Relaxed point defects in Fe5Co6Si (Immm)

Each is one defect in a periodic cell, named by the atoms that it adds and removes. Nearby atoms may have rearranged, and its site needn't be the most stable one. Unless it was free, the lattice is the bulk crystal's, which may come from another functional.

One interstitial H atom (Co30Fe25HSi5, net moment 125.9 μB), relaxed in r2SCAN with the lattice free:
61
Lattice="-5.9866 2.8456 5.9969 7.9795 5.6856 0 -27.9324 -5.68 0" pbc="T T T"
Co -27.946 -4.26 1.976
Fe -25.941 -2.867 2.008
Fe -21.949 -2.841 1.997
Co -23.951 -1.432 1.982
Co -19.964 -1.422 1.993
Co -15.974 -1.41 1.991
Fe -21.968 0.004 1.983
Fe -17.967 0.003 1.993
Fe -13.969 0.006 1.993
Fe -9.969 0.005 1.983
Co -15.963 1.419 1.991
Co -11.973 1.432 1.993
Co -7.986 1.441 1.982
Co -4.002 1.437 1.978
Fe -2.002 2.845 1.981
Fe -9.987 2.85 1.997
Fe -5.996 2.876 2.008
Co -3.991 4.27 1.976
Co -0.002 4.253 1.978
Fe 1.988 5.688 1.959
Fe -27.936 -2.834 3.98
Co -25.939 -1.408 3.979
Co -21.952 -1.399 3.99
Fe -23.953 0.01 3.975
Fe -19.962 0.036 3.964
Fe -15.968 0.005 3.992
Co -21.96 1.436 3.981
Co -17.957 1.43 3.996
Co -13.969 1.413 3.995
Co -9.985 1.408 3.99
Fe -11.979 2.848 4.013
Fe -8.002 2.844 3.989
Fe -4.001 2.843 3.98
Fe -15.956 2.851 3.989
Co -9.989 4.282 3.995
Co -6 4.266 3.996
Co -1.997 4.259 3.981
Fe -3.995 5.659 3.964
Fe -0.004 5.685 3.975
Co 1.982 7.103 3.979
Co -31.933 -1.436 5.985
Co -27.934 -1.405 5.985
Si -29.922 -0.021 5.985
Si -25.945 0.008 5.985
Si -21.968 0.037 5.985
Co -23.955 1.42 5.985
Co -15.955 1.424 5.985
Co -19.957 1.451 5.985
H -11.979 2.848 5.985
Fe -10.007 2.842 5.985
Fe -21.955 2.85 5.985
Fe -17.956 2.863 5.985
Fe -13.95 2.853 5.985
Co -15.959 4.286 5.985
Co -8.002 4.271 5.985
Co -11.981 4.468 5.985
Si -9.968 5.717 5.985
Si -6.009 5.663 5.985
Co -3.996 6.913 5.985
Co -0.019 7.095 5.985
Fe 1.979 8.517 5.985

Cu in place of one Fe atom (Co48CuFe39Si8, net moment 195.8 μB), relaxed in r2SCAN:
96
Lattice="-7.9978 5.6531 0 15.9955 0 0 0 0 -12.0041" pbc="T T T"
Fe 0.032 0.002 -11.977
Fe 3.972 0.002 -11.977
Co 10 1.421 -11.999
Si -3.997 2.83 -12
Si 0.003 2.826 -12
Si 4.001 2.826 -12
Si 8.001 2.83 -12
Co 2.002 4.235 -11.999
Cu 2.002 0.002 -10.001
Fe 6.001 0.001 -10.002
Fe 10 0.001 -10
Fe 13.999 0.001 -10.002
Co -0.03 1.443 -10.01
Co 4.034 1.443 -10.01
Co 8.004 1.414 -10.005
Co 11.996 1.414 -10.005
Fe -1.997 2.828 -10.002
Fe 2.002 2.789 -10.001
Fe 6.001 2.828 -10.002
Fe 10 2.867 -10.001
Co -3.964 4.213 -10.01
Co 0.006 4.242 -10.005
Co 3.998 4.242 -10.005
Co 7.968 4.213 -10.01
Fe 0.031 0.002 -8.032
Fe 3.973 0.001 -8.032
Fe 8 0.001 -8.002
Fe 12 0.001 -8.002
Co -1.996 1.41 -7.996
Co 2.002 1.436 -7.961
Co 6.001 1.41 -7.996
Co 10 1.411 -8
Fe -3.996 2.829 -8.005
Fe 0.002 2.827 -8.005
Fe 4.002 2.827 -8.005
Fe 8 2.829 -8.005
Co -1.997 4.246 -7.996
Co 2.002 4.245 -8
Co 6.001 4.246 -7.996
Co 10 4.22 -7.961
Si 2.002 0.001 -6.007
Si 5.999 0.001 -6.004
Si 10 0.001 -6.003
Si 14 0.002 -6.004
Co -0.003 1.404 -6.002
Co 4.007 1.404 -6.002
Co 8 1.405 -6.001
Co 12 1.405 -6.001
Fe -1.997 2.828 -6.001
Fe 2.002 2.826 -6.004
Fe 6.001 2.828 -6.001
Fe 10 2.83 -6.004
Co -3.991 4.252 -6.002
Co 0.002 4.251 -6.001
Co 4.002 4.251 -6.001
Co 7.995 4.252 -6.002
Fe 0.001 0.001 -3.999
Fe 4.003 0.001 -3.999
Fe 8.001 0.001 -3.998
Fe 11.999 0.001 -3.998
Co -1.998 1.412 -4.005
Co 2.002 1.41 -4.006
Co 6.002 1.412 -4.005
Co 10 1.411 -4.005
Fe -3.998 2.83 -3.998
Fe 0.004 2.826 -3.998
Fe 4 2.826 -3.998
Fe 8.002 2.83 -3.998
Co -5.996 4.246 -4.006
Co -1.996 4.244 -4.005
Co 2.002 4.245 -4.005
Co 6 4.244 -4.005
Fe 2.002 0.001 -1.999
Fe 5.999 0.001 -1.999
Fe 10 0.001 -2
Fe 14.001 0.001 -1.999
Co 0.001 1.414 -1.995
Co 4.003 1.415 -1.995
Co 8 1.418 -1.995
Co 11.999 1.418 -1.995
Fe -1.997 2.828 -2.001
Fe 2.002 2.827 -1.999
Fe 6.001 2.828 -2.001
Fe 10 2.829 -1.999
Co -3.994 4.241 -1.995
Co 0.003 4.238 -1.995
Co 4.001 4.238 -1.994
Co 7.998 4.241 -1.995
Fe 8.001 0.001 0
Fe 11.999 0.001 0
Co -1.999 1.421 -0.002
Co 6.003 1.421 -0.002
Co 2.002 1.452 -0.03
Co -1.995 4.235 -0.002
Co 5.999 4.235 -0.002
Co 10 4.204 -0.03

Cu in place of one Co atom (Co47CuFe40Si8, net moment 198.7 μB), relaxed in r2SCAN:
96
Lattice="-7.9978 5.6531 0 15.9955 0 0 0 0 -12.0041" pbc="T T T"
Fe 3.997 0 -12.001
Fe 7.998 0.001 -12.003
Fe 11.999 0 -12.001
Co -1.995 1.42 -11.999
Co 1.995 1.42 -11.999
Si 3.997 2.824 -12.002
Si 7.998 2.824 -12.003
Si 11.998 2.824 -12.002
Cu 0 1.466 -10.081
Fe 5.998 0 -9.999
Fe 9.997 0 -9.999
Co 4.002 1.414 -10.005
Co 7.998 1.415 -10.007
Co 11.993 1.414 -10.005
Fe -2.023 2.837 -9.993
Fe 2.023 2.837 -9.993
Fe 5.998 2.825 -10
Fe 9.998 2.825 -10
Co -4.002 4.238 -10.005
Co 0 4.229 -10.006
Co 4.002 4.238 -10.005
Co 7.998 4.241 -10.008
Fe -5.996 5.649 -9.998
Fe 5.996 5.649 -9.998
Fe 0 0.003 -8.01
Co -1.997 1.411 -7.999
Co 1.997 1.411 -7.999
Co 5.999 1.409 -7.996
Co 9.997 1.409 -7.996
Fe 0 2.826 -7.998
Fe 4.003 2.827 -8
Fe 7.998 2.827 -8.004
Fe 11.993 2.827 -8
Co -5.999 4.241 -7.995
Co -2.001 4.244 -7.992
Co 2.001 4.244 -7.992
Co 5.999 4.241 -7.995
Fe -3.999 5.652 -8.002
Fe 0 5.651 -8.004
Fe 3.999 5.652 -8.002
Si 1.997 0 -6.003
Si 5.998 0 -6
Si 9.998 0 -6
Si 13.998 0 -6.003
Co 0 1.403 -5.999
Co 3.998 1.403 -6
Co 7.998 1.403 -6.003
Co 11.998 1.403 -6
Fe -1.999 2.827 -5.999
Fe 1.999 2.827 -5.999
Fe 5.998 2.826 -6.001
Fe 9.997 2.826 -6.001
Co -3.999 4.25 -6
Co 3.999 4.25 -6
Co 7.998 4.248 -6.002
Co 0 4.252 -5.998
Fe 3.999 0 -3.998
Fe 7.998 0.002 -4.001
Fe 11.997 0 -3.998
Co 1.999 1.409 -4.005
Co 5.998 1.409 -4.006
Co 9.998 1.409 -4.006
Co 13.996 1.409 -4.005
Fe -3.998 2.826 -3.998
Fe 0 2.826 -4.001
Fe 3.998 2.826 -3.998
Fe 7.998 2.824 -4.002
Co -5.998 4.242 -4.006
Co -1.999 4.243 -4.005
Co 1.999 4.243 -4.005
Co 5.998 4.242 -4.006
Fe 7.998 5.651 -4.001
Fe 5.996 0.001 -2.002
Fe 9.999 0.001 -2.002
Co 0 1.414 -1.998
Co 3.997 1.416 -1.994
Co 7.998 1.415 -1.996
Co 11.999 1.416 -1.994
Fe -2 2.826 -2.003
Fe 2 2.826 -2.003
Fe 5.998 2.825 -2.003
Fe 9.998 2.825 -2.003
Co -3.998 4.236 -1.995
Co 0 4.243 -2.003
Co 3.998 4.236 -1.995
Co 7.998 4.231 -2.001
Fe -5.997 5.65 -2.003
Fe 5.997 5.65 -2.003
Co 5.998 1.422 0.001
Co 9.998 1.422 0.001
Si 0 2.851 -0.037
Co -2.001 4.231 0
Co 2.001 4.231 0
Co 5.995 4.225 0
Co 10 4.225 0
Fe 7.998 5.629 -0.016

Cu in place of one Si atom (Co48CuFe40Si7, net moment 199.8 μB), relaxed in r2SCAN:
96
Lattice="-7.9978 5.6531 0 15.9955 0 0 0 0 -12.0041" pbc="T T T"
Fe 2.002 0.001 -9.997
Fe 5.999 0.001 -9.998
Fe 10 0.001 -9.998
Fe 14.001 0.001 -9.998
Co -0.001 1.417 -10.01
Co 4.006 1.417 -10.01
Co 8 1.417 -10.008
Co 12 1.417 -10.008
Fe -1.997 2.828 -10
Fe 2.002 2.83 -10.006
Fe 6.001 2.828 -10
Fe 10 2.826 -10.006
Co -3.992 4.239 -10.01
Co 0.002 4.239 -10.008
Co 4.002 4.24 -10.008
Co 7.996 4.239 -10.01
Fe 0.021 0.001 -7.98
Fe 3.984 0.001 -7.98
Fe 8.002 0.001 -8.001
Fe 11.998 0.001 -8.001
Co 2.002 1.438 -8.04
Co 6.004 1.411 -8.003
Co 10 1.41 -7.996
Co 13.996 1.411 -8.003
Fe -3.998 2.831 -8.001
Fe 0.004 2.825 -8.001
Fe 4 2.825 -8.001
Fe 8.002 2.831 -8.001
Co -1.994 4.245 -8.003
Co 2.002 4.246 -7.996
Co 5.998 4.245 -8.003
Co 10 4.218 -8.04
Cu 2.002 0.001 -6.001
Si 6.001 0.001 -6.001
Si 10 0.001 -6.001
Si 13.998 0.001 -6.001
Co -0.036 1.432 -6.001
Co 4.04 1.432 -6.001
Co 8.001 1.401 -6.001
Co 11.998 1.401 -6.001
Fe -1.997 2.828 -6.001
Fe 2.002 2.795 -6.001
Fe 6.001 2.828 -6.001
Fe 10 2.861 -6.001
Co -3.958 4.223 -6.001
Co 7.962 4.223 -6.001
Co 0.003 4.255 -6.001
Co 4 4.255 -6.001
Fe 0.021 0.001 -4.022
Fe 3.984 0.001 -4.022
Fe 8.002 0.001 -4.001
Fe 11.998 0.002 -4.001
Co 2.002 1.438 -3.962
Co 6.004 1.411 -3.999
Co 10 1.41 -4.006
Co 13.996 1.411 -3.999
Fe -3.998 2.831 -4.002
Fe 0.004 2.825 -4.001
Fe 4 2.825 -4.002
Fe 8.002 2.831 -4.001
Co -1.994 4.245 -3.999
Co 2.002 4.246 -4.006
Co 5.998 4.245 -3.999
Co 10 4.218 -3.962
Fe 2.002 0.001 -2.005
Fe 5.999 0.001 -2.004
Fe 10 0.001 -2.004
Fe 14.001 0.001 -2.004
Co -0.001 1.417 -1.992
Co 4.006 1.417 -1.992
Co 8 1.417 -1.995
Co 12 1.417 -1.995
Fe -1.997 2.828 -2.002
Fe 2.002 2.83 -1.997
Fe 6.001 2.828 -2.002
Fe 10 2.826 -1.996
Co -3.992 4.239 -1.992
Co 0.002 4.239 -1.995
Co 4.002 4.24 -1.995
Co 7.996 4.239 -1.992
Fe 0.003 0.001 0.001
Fe 4.001 0.001 0.001
Fe 8 0.001 0.001
Fe 12 0.001 0.001
Co -1.998 1.424 0.001
Co 2.002 1.422 0.001
Co 6.003 1.424 0.001
Co 10 1.418 0.001
Si -3.997 2.828 0.001
Si 0.004 2.828 0.001
Si 4 2.828 0.001
Si 8.002 2.828 0.001
Co -1.995 4.232 0.001
Co 2.002 4.238 0.001
Co 5.999 4.232 0.001
Co 10 4.234 0.001
